Relaxed structures from a DFT study of Sb on Se's site in free-standing monolayer 2H-MoSe2

They can include metastable forms and reference structures, such as a clean host or a free molecule. Learned potentials proposed many of the starting structures, and made any amorphous part.

A slab (Mo36SbSe71, charge +2, net moment 1 μB), relaxed in r2SCAN+rVV10:
108
Lattice="19.822 0 0 -9.911 17.1663 0 0 0 19" pbc="T T F"
Se -0.004 1.909 7.608
Se 3.305 1.917 7.644
Se 16.516 1.914 7.647
Se -1.659 4.767 7.647
Se 1.657 4.761 7.648
Se -8.267 16.206 7.644
Se 8.268 16.212 7.649
Se 6.612 1.907 7.659
Se 9.91 1.91 7.666
Se 13.211 1.909 7.66
Se 4.957 4.772 7.663
Se 8.262 4.772 7.663
Se 11.561 4.768 7.662
Se 14.859 4.773 7.665
Se -3.307 7.632 7.66
Se -0.002 7.627 7.667
Se 3.307 7.632 7.664
Se 6.608 7.629 7.664
Se 9.908 7.631 7.666
Se 13.214 7.632 7.662
Se -4.958 10.491 7.666
Se -1.649 10.491 7.663
Se 1.653 10.488 7.663
Se 4.955 10.491 7.669
Se 8.26 10.491 7.664
Se 11.562 10.487 7.663
Se -6.604 13.348 7.659
Se -3.304 13.349 7.661
Se 6.608 13.348 7.665
Se 9.909 13.348 7.664
Se -0.001 13.352 7.668
Se 3.307 13.353 7.663
Se -4.959 16.214 7.662
Se -1.65 16.215 7.661
Se 1.653 16.211 7.663
Se 4.957 16.215 7.669
Mo 3.283 0.012 9.308
Mo 6.607 0 9.32
Mo 9.913 0 9.323
Mo 13.211 0.007 9.324
Mo 16.538 0.012 9.313
Mo 0.008 0.051 9.289
Mo -1.616 2.841 9.292
Mo 1.61 2.829 9.289
Mo 4.956 2.861 9.316
Mo 8.255 2.865 9.324
Mo 11.565 2.862 9.325
Mo 14.868 2.86 9.318
Mo -3.302 5.722 9.318
Mo 0 5.699 9.312
Mo 3.299 5.718 9.319
Mo 6.609 5.722 9.323
Mo 9.913 5.723 9.325
Mo 13.206 5.727 9.323
Mo -4.955 8.581 9.324
Mo -1.659 8.584 9.323
Mo 1.654 8.581 9.324
Mo 4.96 8.581 9.327
Mo 8.255 8.586 9.326
Mo 11.563 8.581 9.325
Mo -3.303 11.443 9.322
Mo 0.004 11.441 9.324
Mo 3.3 11.447 9.326
Mo 6.611 11.442 9.328
Mo 9.913 11.442 9.324
Mo 13.209 11.446 9.324
Mo -8.258 14.305 9.316
Mo -4.955 14.305 9.32
Mo -1.657 14.309 9.323
Mo 1.656 14.304 9.325
Mo 4.959 14.304 9.325
Mo 8.26 14.312 9.32
Se 3.287 1.905 10.968
Se 6.604 1.905 10.981
Se 9.909 1.909 10.982
Se 13.218 1.909 10.985
Se 16.536 1.908 10.971
Se 1.639 4.747 10.97
Se -1.644 4.754 10.971
Se 4.954 4.768 10.979
Se 8.261 4.77 10.985
Se 11.562 4.768 10.986
Se 14.862 4.771 10.977
Se -3.303 7.626 10.985
Se -0.003 7.617 10.973
Se 3.303 7.626 10.984
Se 6.608 7.627 10.987
Se 9.909 7.631 10.984
Se 13.215 7.631 10.986
Se -4.958 10.491 10.982
Se -1.65 10.49 10.984
Se 1.651 10.487 10.987
Se 4.954 10.491 10.985
Se 8.262 10.491 10.988
Se 11.563 10.488 10.985
Se -6.606 13.355 10.982
Se -3.305 13.352 10.982
Se -0.003 13.353 10.981
Se 3.307 13.354 10.987
Se 6.611 13.354 10.985
Se 9.912 13.352 10.98
Se -8.265 16.228 10.968
Se -4.968 16.22 10.971
Se -1.653 16.215 10.983
Se 1.653 16.212 10.985
Se 4.965 16.221 10.974
Se 8.272 16.235 10.971
Sb -0.003 1.909 11.392

A slab (Mo36SbSe71, charge +1, net moment 2 μB), relaxed in r2SCAN+rVV10:
108
Lattice="19.822 0 0 -9.911 17.1663 0 0 0 19" pbc="T T F"
Se 0.003 1.907 7.621
Se 16.518 1.913 7.649
Se 3.305 1.913 7.656
Se 6.61 1.907 7.67
Se 9.91 1.909 7.672
Se 13.211 1.908 7.663
Se -1.657 4.767 7.65
Se 1.658 4.766 7.653
Se 4.96 4.769 7.672
Se 8.26 4.769 7.67
Se 11.561 4.77 7.667
Se 14.863 4.771 7.666
Se -3.306 7.633 7.664
Se 0.001 7.628 7.67
Se 3.308 7.632 7.666
Se 6.61 7.629 7.67
Se 9.911 7.629 7.672
Se 13.213 7.631 7.668
Se -4.957 10.49 7.673
Se -1.652 10.491 7.666
Se 1.653 10.49 7.666
Se 4.958 10.489 7.671
Se 8.261 10.488 7.669
Se 11.563 10.489 7.67
Se -6.605 13.348 7.67
Se 6.607 13.347 7.665
Se 9.913 13.346 7.671
Se -3.304 13.351 7.669
Se -0.001 13.352 7.671
Se 3.305 13.351 7.665
Se -8.263 16.208 7.656
Se -4.957 16.213 7.675
Se -1.653 16.213 7.669
Se 1.651 16.213 7.665
Se 4.958 16.212 7.668
Se 8.265 16.208 7.652
Mo -0.001 0.041 9.297
Mo 3.287 0.01 9.321
Mo 6.609 0.003 9.33
Mo 13.213 0.002 9.323
Mo 16.536 0.01 9.314
Mo -1.616 2.84 9.293
Mo 1.617 2.841 9.298
Mo 4.954 2.859 9.325
Mo 8.257 2.863 9.331
Mo 11.566 2.863 9.327
Mo 14.869 2.859 9.317
Mo -3.301 5.722 9.318
Mo 0.001 5.703 9.315
Mo 3.301 5.722 9.323
Mo 6.611 5.724 9.329
Mo 9.912 5.72 9.329
Mo 13.212 5.724 9.325
Mo -1.654 8.583 9.324
Mo 1.656 8.583 9.325
Mo 4.958 8.58 9.329
Mo 8.259 8.584 9.33
Mo 11.564 8.583 9.329
Mo 14.866 8.579 9.328
Mo -3.302 11.444 9.328
Mo 0.001 11.44 9.326
Mo 3.303 11.445 9.326
Mo 6.612 11.444 9.328
Mo 9.911 11.44 9.329
Mo 13.212 11.444 9.331
Mo -8.258 14.307 9.325
Mo -4.956 14.302 9.33
Mo -1.655 14.307 9.328
Mo 1.656 14.307 9.325
Mo 4.958 14.302 9.324
Mo 8.259 14.307 9.322
Mo 0 17.165 9.327
Se 3.286 1.907 10.977
Se 6.605 1.908 10.989
Se 9.913 1.908 10.984
Se 13.219 1.907 10.982
Se 16.535 1.907 10.971
Se -1.643 4.753 10.971
Se 1.642 4.755 10.975
Se 4.956 4.769 10.983
Se 8.261 4.769 10.989
Se 11.565 4.768 10.987
Se 14.867 4.768 10.977
Se -3.301 7.626 10.984
Se 0 7.62 10.974
Se 3.303 7.628 10.986
Se 6.609 7.629 10.989
Se 9.912 7.629 10.986
Se 13.215 7.628 10.987
Se -4.955 10.488 10.986
Se -1.65 10.488 10.986
Se 1.653 10.489 10.985
Se 4.956 10.491 10.984
Se 8.26 10.49 10.989
Se 11.563 10.489 10.989
Se -6.608 13.353 10.989
Se -3.303 13.351 10.988
Se 0.002 13.351 10.982
Se 3.306 13.353 10.984
Se 6.609 13.354 10.985
Se 9.911 13.351 10.982
Se -8.269 16.229 10.976
Se -4.964 16.217 10.98
Se -1.651 16.213 10.988
Se 1.655 16.213 10.984
Se 4.965 16.217 10.972
Se 8.267 16.228 10.973
Sb -0.001 1.908 11.379

A slab (Mo36SbSe71, charge +1), relaxed in r2SCAN+rVV10:
108
Lattice="19.822 0 0 -9.911 17.1663 0 0 0 19" pbc="T T F"
Se 0.013 1.919 7.639
Se 16.497 1.915 7.628
Se 8.258 16.194 7.634
Se 3.319 1.915 7.661
Se 6.615 1.908 7.669
Se 9.911 1.907 7.668
Se 13.2 1.906 7.658
Se -1.64 4.741 7.685
Se 1.664 4.77 7.671
Se 4.97 4.777 7.665
Se 8.267 4.771 7.666
Se 11.563 4.773 7.668
Se 14.869 4.772 7.677
Se -3.301 7.62 7.683
Se 0.001 7.623 7.68
Se 3.308 7.631 7.672
Se 6.613 7.634 7.668
Se 9.918 7.635 7.674
Se 13.219 7.631 7.679
Se -4.958 10.489 7.686
Se -1.656 10.481 7.682
Se 1.647 10.486 7.672
Se 4.957 10.49 7.671
Se 8.264 10.49 7.671
Se 11.565 10.495 7.68
Se -3.312 13.35 7.681
Se -0.006 13.346 7.675
Se 3.297 13.344 7.663
Se 6.601 13.341 7.662
Se -6.613 13.359 7.683
Se 9.915 13.355 7.68
Se -8.275 16.237 7.682
Se -4.958 16.214 7.677
Se -1.655 16.207 7.668
Se 1.643 16.208 7.661
Se 4.95 16.209 7.668
Mo 3.315 0.037 9.329
Mo 6.613 0.001 9.329
Mo 13.201 0.001 9.318
Mo 16.545 0.021 9.303
Mo 19.745 0.059 9.289
Mo 1.654 2.845 9.336
Mo 14.864 2.846 9.317
Mo 18.165 2.76 9.296
Mo 4.965 2.872 9.323
Mo 8.264 2.865 9.325
Mo 11.564 2.864 9.325
Mo 0.031 5.712 9.333
Mo 3.321 5.721 9.327
Mo 6.62 5.728 9.326
Mo 9.914 5.724 9.329
Mo 13.211 5.718 9.332
Mo 16.523 5.71 9.338
Mo -4.953 8.578 9.343
Mo -1.651 8.572 9.341
Mo 1.655 8.582 9.333
Mo 4.961 8.584 9.329
Mo 8.262 8.585 9.331
Mo 11.568 8.586 9.338
Mo -6.611 11.45 9.344
Mo -3.304 11.442 9.34
Mo -0.001 11.439 9.334
Mo 3.301 11.442 9.327
Mo 6.612 11.444 9.329
Mo 9.907 11.445 9.335
Mo -8.264 14.319 9.339
Mo -4.962 14.31 9.34
Mo -1.656 14.305 9.333
Mo 1.653 14.305 9.325
Mo 4.951 14.294 9.321
Mo 8.246 14.313 9.321
Mo -0.002 17.163 9.325
Se 3.324 1.921 10.998
Se 6.614 1.911 10.984
Se 9.912 1.907 10.982
Se 13.207 1.9 10.981
Se 16.507 1.886 10.988
Se -1.625 4.711 10.962
Se 1.673 4.766 10.994
Se 4.973 4.776 10.985
Se 8.266 4.769 10.987
Se 11.561 4.766 10.99
Se 14.864 4.757 10.985
Se -3.299 7.616 11.001
Se 0.008 7.621 10.993
Se 3.31 7.628 10.987
Se 6.612 7.632 10.988
Se 9.913 7.63 10.99
Se 13.215 7.624 10.996
Se -4.956 10.49 10.999
Se -1.65 10.485 10.996
Se 1.653 10.488 10.991
Se 4.956 10.491 10.986
Se 8.258 10.49 10.992
Se 11.559 10.494 10.997
Se -6.614 13.364 11.001
Se -3.306 13.354 10.995
Se 0.002 13.352 10.987
Se 3.301 13.35 10.985
Se 6.599 13.351 10.984
Se 9.903 13.359 10.988
Se -4.956 16.223 10.989
Se -1.651 16.213 10.989
Se 1.65 16.21 10.983
Se 4.962 16.218 10.959
Se 8.238 16.225 10.982
Se -8.288 16.272 10.959
Sb 0.027 1.926 11.372

A slab (Mo36SbSe71, net moment 1 μB), relaxed in r2SCAN+rVV10:
108
Lattice="19.822 0 0 -9.911 17.1663 0 0 0 19" pbc="T T F"
Se 0.009 1.911 7.683
Se 3.312 1.908 7.676
Se 6.611 1.906 7.676
Se 9.911 1.906 7.675
Se 13.208 1.906 7.669
Se 16.506 1.904 7.652
Se -1.642 4.756 7.683
Se 1.658 4.777 7.673
Se 4.964 4.773 7.672
Se 8.265 4.769 7.674
Se 11.567 4.77 7.676
Se 14.871 4.768 7.682
Se -3.3 7.625 7.686
Se 0 7.626 7.684
Se 3.306 7.634 7.675
Se 6.612 7.633 7.674
Se 9.917 7.632 7.679
Se 13.22 7.63 7.684
Se -4.956 10.49 7.689
Se -1.655 10.487 7.686
Se 1.648 10.49 7.677
Se 4.955 10.491 7.674
Se 8.263 10.492 7.676
Se 11.567 10.493 7.684
Se -0.006 13.348 7.679
Se 3.298 13.347 7.67
Se 6.603 13.345 7.669
Se -6.61 13.356 7.686
Se -3.309 13.35 7.686
Se 9.915 13.354 7.681
Se -8.265 16.227 7.685
Se -4.959 16.214 7.686
Se -1.655 16.209 7.678
Se 1.646 16.209 7.671
Se 4.949 16.208 7.671
Se 8.25 16.201 7.652
Mo 3.311 0.019 9.342
Mo 6.61 0 9.337
Mo 16.525 0.001 9.321
Mo 19.772 0.015 9.316
Mo 14.865 2.85 9.326
Mo 18.162 2.811 9.313
Mo 1.66 2.87 9.342
Mo 4.964 2.868 9.33
Mo 8.263 2.862 9.332
Mo 11.564 2.86 9.332
Mo -3.297 5.715 9.338
Mo 0.022 5.718 9.34
Mo 3.314 5.726 9.329
Mo 6.614 5.726 9.33
Mo 9.915 5.722 9.334
Mo 13.216 5.719 9.337
Mo -4.952 8.58 9.345
Mo -1.651 8.579 9.343
Mo 1.654 8.585 9.335
Mo 4.959 8.585 9.331
Mo 8.262 8.585 9.333
Mo 11.567 8.584 9.34
Mo -6.608 11.448 9.345
Mo -3.304 11.444 9.344
Mo -0.001 11.442 9.338
Mo 3.302 11.443 9.331
Mo 6.608 11.444 9.331
Mo 9.91 11.446 9.337
Mo -8.262 14.313 9.339
Mo -4.958 14.308 9.344
Mo -1.654 14.305 9.339
Mo 1.65 14.304 9.331
Mo 4.951 14.298 9.326
Mo 8.25 14.308 9.326
Mo -0.001 17.164 9.332
Mo 3.296 17.165 9.326
Se 3.316 1.919 11.001
Se 6.611 1.911 10.99
Se 9.912 1.906 10.989
Se 13.213 1.902 10.987
Se 16.516 1.888 10.991
Se -1.633 4.735 10.981
Se 1.668 4.776 11.002
Se 4.965 4.774 10.987
Se 8.263 4.769 10.989
Se 11.564 4.765 10.992
Se 14.87 4.759 10.989
Se -3.298 7.619 11.001
Se 0.006 7.627 10.995
Se 3.309 7.631 10.989
Se 6.61 7.632 10.989
Se 9.912 7.629 10.992
Se 13.216 7.625 10.998
Se -4.955 10.49 11.001
Se -1.65 10.489 10.999
Se 1.654 10.491 10.993
Se 4.956 10.491 10.988
Se 8.258 10.491 10.992
Se 11.56 10.492 10.998
Se -6.613 13.36 11.001
Se -3.304 13.353 10.999
Se 0.001 13.352 10.993
Se 3.302 13.35 10.988
Se 6.602 13.351 10.986
Se 9.904 13.357 10.99
Se -8.279 16.243 10.982
Se -4.954 16.218 10.997
Se -1.65 16.213 10.994
Se 1.651 16.21 10.988
Se 4.954 16.21 10.977
Se 8.241 16.215 10.993
Sb 0.023 1.917 11.348

A slab (Mo36SbSe71, charge +1, net moment 2 μB), relaxed in HSE06:
108
Lattice="19.6876 0 0 -9.8438 17.05 0 0 0 19" pbc="T T F"
Se -0.001 1.895 7.616
Se 3.284 1.902 7.656
Se 6.567 1.897 7.676
Se 9.844 1.897 7.683
Se 13.121 1.897 7.677
Se 16.404 1.903 7.657
Se -1.649 4.734 7.657
Se 1.648 4.734 7.657
Se 4.927 4.739 7.679
Se 8.205 4.738 7.68
Se 11.483 4.738 7.681
Se 14.761 4.739 7.68
Se -3.286 7.58 7.677
Se 0 7.576 7.68
Se 3.285 7.58 7.676
Se 6.565 7.579 7.68
Se 9.844 7.578 7.684
Se 13.122 7.578 7.681
Se -4.924 10.418 7.683
Se -1.642 10.419 7.678
Se 1.642 10.419 7.678
Se 4.924 10.418 7.683
Se 8.204 10.417 7.681
Se 11.484 10.417 7.68
Se -6.563 13.256 7.676
Se -3.282 13.26 7.678
Se 0 13.261 7.682
Se 3.282 13.26 7.679
Se 6.562 13.257 7.677
Se 9.844 13.256 7.679
Se -8.21 16.097 7.656
Se -4.923 16.104 7.678
Se -1.64 16.104 7.678
Se 1.641 16.104 7.679
Se 4.924 16.104 7.681
Se 8.208 16.097 7.657
Mo 0 0.043 9.288
Mo 3.26 0.012 9.313
Mo 6.563 0.004 9.327
Mo 9.844 0 9.331
Mo 13.125 0.004 9.329
Mo 16.428 0.013 9.316
Mo -1.605 2.821 9.289
Mo 1.604 2.82 9.288
Mo 4.918 2.839 9.322
Mo 8.201 2.845 9.332
Mo 11.487 2.845 9.333
Mo 14.77 2.839 9.324
Mo -3.277 5.681 9.324
Mo 0 5.658 9.315
Mo 3.277 5.68 9.323
Mo 6.565 5.685 9.331
Mo 9.844 5.683 9.334
Mo 13.122 5.685 9.332
Mo -1.645 8.523 9.329
Mo 1.644 8.523 9.328
Mo 4.923 8.521 9.333
Mo 8.203 8.525 9.334
Mo 11.485 8.525 9.334
Mo 14.764 8.521 9.333
Mo -3.281 11.367 9.331
Mo 0 11.363 9.33
Mo 3.281 11.367 9.331
Mo 6.566 11.368 9.333
Mo 9.844 11.364 9.332
Mo 13.121 11.367 9.332
Mo -8.203 14.213 9.323
Mo -4.926 14.206 9.327
Mo -1.644 14.21 9.33
Mo 1.644 14.21 9.33
Mo 4.925 14.206 9.329
Mo 8.203 14.214 9.323
Se 3.261 1.892 10.967
Se 6.558 1.895 10.98
Se 9.844 1.895 10.982
Se 13.129 1.895 10.982
Se 16.427 1.893 10.969
Se -1.629 4.719 10.968
Se 1.629 4.718 10.967
Se 4.921 4.735 10.976
Se 8.203 4.737 10.985
Se 11.484 4.737 10.986
Se 14.766 4.736 10.977
Se -3.28 7.574 10.982
Se 0 7.564 10.968
Se 3.279 7.573 10.981
Se 6.563 7.577 10.985
Se 9.844 7.578 10.985
Se 13.124 7.578 10.986
Se -4.923 10.419 10.982
Se -1.641 10.417 10.981
Se 1.64 10.417 10.982
Se 4.923 10.419 10.982
Se 8.204 10.419 10.986
Se 11.484 10.42 10.985
Se -6.565 13.265 10.98
Se -3.284 13.263 10.981
Se 0 13.261 10.979
Se 3.283 13.262 10.982
Se 6.566 13.265 10.981
Se 9.844 13.262 10.977
Se -8.212 16.122 10.967
Se -4.933 16.11 10.967
Se -1.643 16.104 10.981
Se 1.643 16.104 10.982
Se 4.933 16.109 10.969
Se 8.212 16.122 10.968
Sb 0.001 1.894 11.384

A slab (Mo36SbSe71, charge +1), relaxed in HSE06:
108
Lattice="19.6876 0 0 -9.8438 17.05 0 0 0 19" pbc="T T F"
Se 0.012 1.905 7.622
Se 16.385 1.907 7.623
Se 8.204 16.079 7.627
Se 3.297 1.906 7.661
Se 6.571 1.897 7.672
Se 9.844 1.896 7.671
Se 13.11 1.897 7.66
Se -1.626 4.703 7.689
Se 1.657 4.739 7.667
Se 4.94 4.747 7.667
Se 8.215 4.742 7.672
Se 11.489 4.744 7.675
Se 14.771 4.74 7.686
Se -3.278 7.562 7.696
Se 0 7.567 7.688
Se 3.287 7.581 7.675
Se 6.573 7.585 7.673
Se 9.855 7.585 7.683
Se 13.132 7.581 7.691
Se -4.926 10.417 7.7
Se -1.648 10.408 7.691
Se 1.635 10.414 7.676
Se 4.924 10.418 7.674
Se 8.212 10.421 7.677
Se 11.489 10.425 7.692
Se 6.558 13.248 7.663
Se -6.574 13.272 7.695
Se -3.294 13.258 7.691
Se -0.01 13.254 7.679
Se 3.272 13.253 7.664
Se 9.85 13.266 7.688
Se -8.224 16.134 7.688
Se -4.927 16.106 7.685
Se -1.646 16.099 7.674
Se 1.629 16.098 7.662
Se 4.913 16.098 7.663
Mo 3.288 0.046 9.326
Mo 6.565 0.005 9.326
Mo 13.112 0.003 9.31
Mo 16.435 0.021 9.289
Mo 19.587 0.069 9.275
Mo 18.046 2.72 9.279
Mo 1.639 2.831 9.326
Mo 8.208 2.847 9.322
Mo 11.486 2.845 9.322
Mo 14.767 2.822 9.315
Mo 4.932 2.856 9.318
Mo -3.27 5.661 9.341
Mo 0.038 5.662 9.33
Mo 3.299 5.682 9.32
Mo 6.576 5.691 9.323
Mo 9.851 5.686 9.329
Mo 13.126 5.679 9.336
Mo -4.917 8.516 9.349
Mo -1.638 8.511 9.343
Mo 1.645 8.521 9.329
Mo 4.929 8.526 9.325
Mo 8.209 8.53 9.33
Mo 11.49 8.529 9.341
Mo -6.568 11.377 9.349
Mo -3.284 11.365 9.344
Mo -0.002 11.36 9.333
Mo 3.279 11.365 9.323
Mo 6.567 11.367 9.325
Mo 9.841 11.371 9.337
Mo -8.215 14.232 9.341
Mo -4.932 14.217 9.342
Mo -1.646 14.209 9.332
Mo 1.639 14.207 9.319
Mo 4.918 14.197 9.312
Mo 8.187 14.221 9.317
Mo -0.002 17.048 9.321
Se 4.928 16.108 10.941
Se -8.244 16.183 10.949
Se 3.301 1.916 10.986
Se 6.569 1.902 10.973
Se 9.845 1.894 10.972
Se 13.119 1.885 10.97
Se 16.398 1.862 10.973
Se -1.599 4.659 10.952
Se 1.668 4.733 10.985
Se 4.941 4.745 10.973
Se 8.21 4.739 10.977
Se 11.484 4.732 10.982
Se 14.766 4.719 10.98
Se -3.271 7.556 10.997
Se 0.011 7.563 10.982
Se 3.291 7.576 10.976
Se 6.569 7.582 10.978
Se 9.846 7.579 10.984
Se 13.126 7.571 10.993
Se -4.923 10.419 10.996
Se -1.638 10.413 10.99
Se 1.644 10.416 10.98
Se 4.922 10.42 10.974
Se 8.2 10.422 10.984
Se 11.48 10.424 10.994
Se -6.575 13.282 10.997
Se -3.284 13.266 10.989
Se 0.001 13.262 10.976
Se 3.279 13.261 10.97
Se 6.552 13.262 10.972
Se 9.83 13.273 10.981
Se -4.926 16.12 10.98
Se -1.64 16.106 10.978
Se 1.64 16.101 10.969
Se 8.172 16.12 10.969
Sb 0.037 1.915 11.378

A slab (Mo36SbSe71, charge +1), relaxed in HSE06:
108
Lattice="19.6876 0 0 -9.8438 17.05 0 0 0 19" pbc="T T F"
Se -0.001 1.895 7.621
Se 16.401 1.901 7.648
Se -1.649 4.738 7.649
Se 3.283 1.903 7.656
Se 6.566 1.896 7.672
Se 9.843 1.896 7.677
Se 13.119 1.895 7.669
Se 1.648 4.732 7.657
Se 4.927 4.737 7.676
Se 8.205 4.738 7.675
Se 11.482 4.738 7.673
Se 14.761 4.738 7.673
Se -3.285 7.582 7.669
Se 0.001 7.576 7.676
Se 3.285 7.578 7.674
Se 6.565 7.578 7.677
Se 9.843 7.578 7.678
Se 13.122 7.579 7.674
Se -4.924 10.419 7.677
Se -1.641 10.419 7.673
Se 1.642 10.419 7.674
Se 4.925 10.418 7.679
Se 8.204 10.418 7.677
Se 11.484 10.418 7.676
Se -6.564 13.258 7.674
Se -3.282 13.26 7.673
Se 0 13.261 7.676
Se 3.283 13.26 7.673
Se 6.565 13.258 7.675
Se 9.845 13.256 7.677
Se -8.211 16.098 7.66
Se -4.924 16.104 7.676
Se -1.641 16.103 7.673
Se 1.641 16.103 7.673
Se 4.924 16.103 7.676
Se 8.212 16.1 7.661
Mo 3.259 0.01 9.314
Mo 6.564 0.004 9.324
Mo 9.844 -0.001 9.325
Mo 13.125 0.005 9.323
Mo 16.429 0.008 9.312
Mo 0.005 0.05 9.298
Mo -1.617 2.825 9.281
Mo 1.607 2.814 9.292
Mo 4.918 2.838 9.322
Mo 8.201 2.845 9.327
Mo 11.487 2.844 9.326
Mo 14.767 2.836 9.316
Mo -3.277 5.684 9.316
Mo 0.003 5.66 9.312
Mo 3.279 5.679 9.322
Mo 6.566 5.684 9.328
Mo 9.844 5.682 9.328
Mo 13.121 5.685 9.324
Mo -1.645 8.522 9.323
Mo 1.644 8.523 9.324
Mo 4.923 8.521 9.329
Mo 8.203 8.525 9.329
Mo 11.485 8.525 9.328
Mo 14.765 8.522 9.326
Mo -3.281 11.367 9.325
Mo 0 11.363 9.325
Mo 3.281 11.367 9.326
Mo 6.567 11.367 9.329
Mo 9.844 11.364 9.329
Mo 13.121 11.367 9.328
Mo -8.205 14.213 9.324
Mo -4.924 14.206 9.324
Mo -1.644 14.21 9.325
Mo 1.644 14.21 9.325
Mo 4.925 14.206 9.325
Mo 8.208 14.213 9.324
Se 3.264 1.89 10.968
Se 6.56 1.894 10.977
Se 9.844 1.895 10.975
Se 13.128 1.895 10.976
Se 16.424 1.894 10.962
Se -1.632 4.72 10.961
Se 1.63 4.719 10.966
Se 4.923 4.735 10.974
Se 8.204 4.736 10.98
Se 11.485 4.737 10.978
Se 14.766 4.736 10.968
Se -3.28 7.574 10.976
Se 0 7.566 10.964
Se 3.28 7.573 10.977
Se 6.564 7.577 10.981
Se 9.844 7.577 10.979
Se 13.125 7.577 10.979
Se -4.922 10.418 10.976
Se -1.64 10.417 10.976
Se 1.64 10.417 10.977
Se 4.923 10.419 10.978
Se 8.204 10.419 10.982
Se 11.485 10.418 10.981
Se -6.564 13.264 10.978
Se -3.282 13.262 10.977
Se 0 13.261 10.973
Se 3.283 13.262 10.977
Se 6.565 13.265 10.978
Se 9.845 13.26 10.977
Se -8.208 16.121 10.97
Se -4.931 16.109 10.965
Se -1.642 16.103 10.976
Se 1.643 16.104 10.975
Se 4.932 16.109 10.964
Se 8.211 16.122 10.968
Sb 0.001 1.893 11.379

A slab (Mo36SbSe71, net moment 1 μB), relaxed in HSE06:
108
Lattice="19.6876 0 0 -9.8438 17.05 0 0 0 19" pbc="T T F"
Se 0.007 1.898 7.686
Se 3.291 1.896 7.682
Se 6.568 1.894 7.685
Se 9.844 1.894 7.685
Se 13.118 1.894 7.679
Se 16.392 1.892 7.659
Se -1.631 4.724 7.69
Se 1.648 4.745 7.681
Se 4.932 4.741 7.682
Se 8.21 4.738 7.685
Se 11.489 4.738 7.687
Se 14.771 4.736 7.691
Se -3.278 7.572 7.695
Se 0 7.573 7.694
Se 3.284 7.582 7.685
Se 6.568 7.582 7.684
Se 9.85 7.581 7.689
Se 13.13 7.579 7.694
Se -4.923 10.419 7.698
Se -1.644 10.415 7.695
Se 1.637 10.418 7.687
Se 4.921 10.42 7.684
Se 8.207 10.421 7.686
Se 11.488 10.423 7.694
Se -6.566 13.267 7.695
Se -3.287 13.26 7.695
Se -0.006 13.258 7.689
Se 3.274 13.257 7.681
Se 6.557 13.254 7.679
Se 9.847 13.264 7.691
Se -8.21 16.117 7.691
Se -4.926 16.105 7.695
Se -1.644 16.1 7.687
Se 1.634 16.099 7.681
Se 4.913 16.098 7.679
Se 8.192 16.09 7.659
Mo 3.286 0.021 9.341
Mo 6.564 0.001 9.338
Mo 9.842 -0.002 9.335
Mo 13.117 -0.001 9.329
Mo 16.411 0.001 9.321
Mo 19.635 0.015 9.313
Mo 1.651 2.85 9.34
Mo 4.931 2.849 9.332
Mo 8.207 2.843 9.335
Mo 11.485 2.842 9.335
Mo 14.765 2.831 9.329
Mo 18.036 2.79 9.31
Mo -3.274 5.676 9.341
Mo 0.022 5.676 9.341
Mo 3.292 5.687 9.331
Mo 6.571 5.688 9.333
Mo 9.848 5.685 9.337
Mo 13.127 5.681 9.34
Mo -4.918 8.521 9.347
Mo -1.64 8.52 9.345
Mo 1.643 8.526 9.338
Mo 4.926 8.527 9.335
Mo 8.207 8.528 9.337
Mo 11.488 8.527 9.342
Mo -6.564 11.372 9.347
Mo -3.282 11.366 9.346
Mo -0.001 11.364 9.341
Mo 3.279 11.366 9.335
Mo 6.563 11.367 9.334
Mo 9.843 11.369 9.34
Mo -8.207 14.218 9.341
Mo -4.926 14.212 9.345
Mo -1.643 14.208 9.341
Mo 1.638 14.207 9.334
Mo 4.917 14.202 9.329
Mo 8.193 14.212 9.328
Se 3.295 1.906 10.995
Se 6.567 1.898 10.985
Se 9.845 1.894 10.985
Se 13.123 1.889 10.983
Se 16.404 1.874 10.985
Se -1.621 4.7 10.976
Se 1.658 4.743 10.996
Se 4.932 4.742 10.982
Se 8.208 4.738 10.985
Se 11.486 4.734 10.988
Se 14.769 4.727 10.985
Se -3.276 7.567 10.995
Se 0.006 7.574 10.989
Se 3.287 7.579 10.985
Se 6.566 7.58 10.985
Se 9.845 7.579 10.988
Se 13.127 7.574 10.993
Se -4.922 10.419 10.995
Se -1.639 10.417 10.993
Se 1.642 10.419 10.989
Se 4.922 10.42 10.984
Se 8.202 10.422 10.988
Se 11.482 10.422 10.993
Se -6.569 13.271 10.995
Se -3.283 13.263 10.994
Se 0 13.261 10.988
Se 3.279 13.26 10.983
Se 6.557 13.262 10.982
Se 9.837 13.268 10.985
Se -8.225 16.136 10.977
Se -4.922 16.11 10.99
Se -1.64 16.104 10.989
Se 1.639 16.101 10.983
Se 4.92 16.101 10.971
Se 8.183 16.108 10.986
Sb 0.024 1.906 11.341
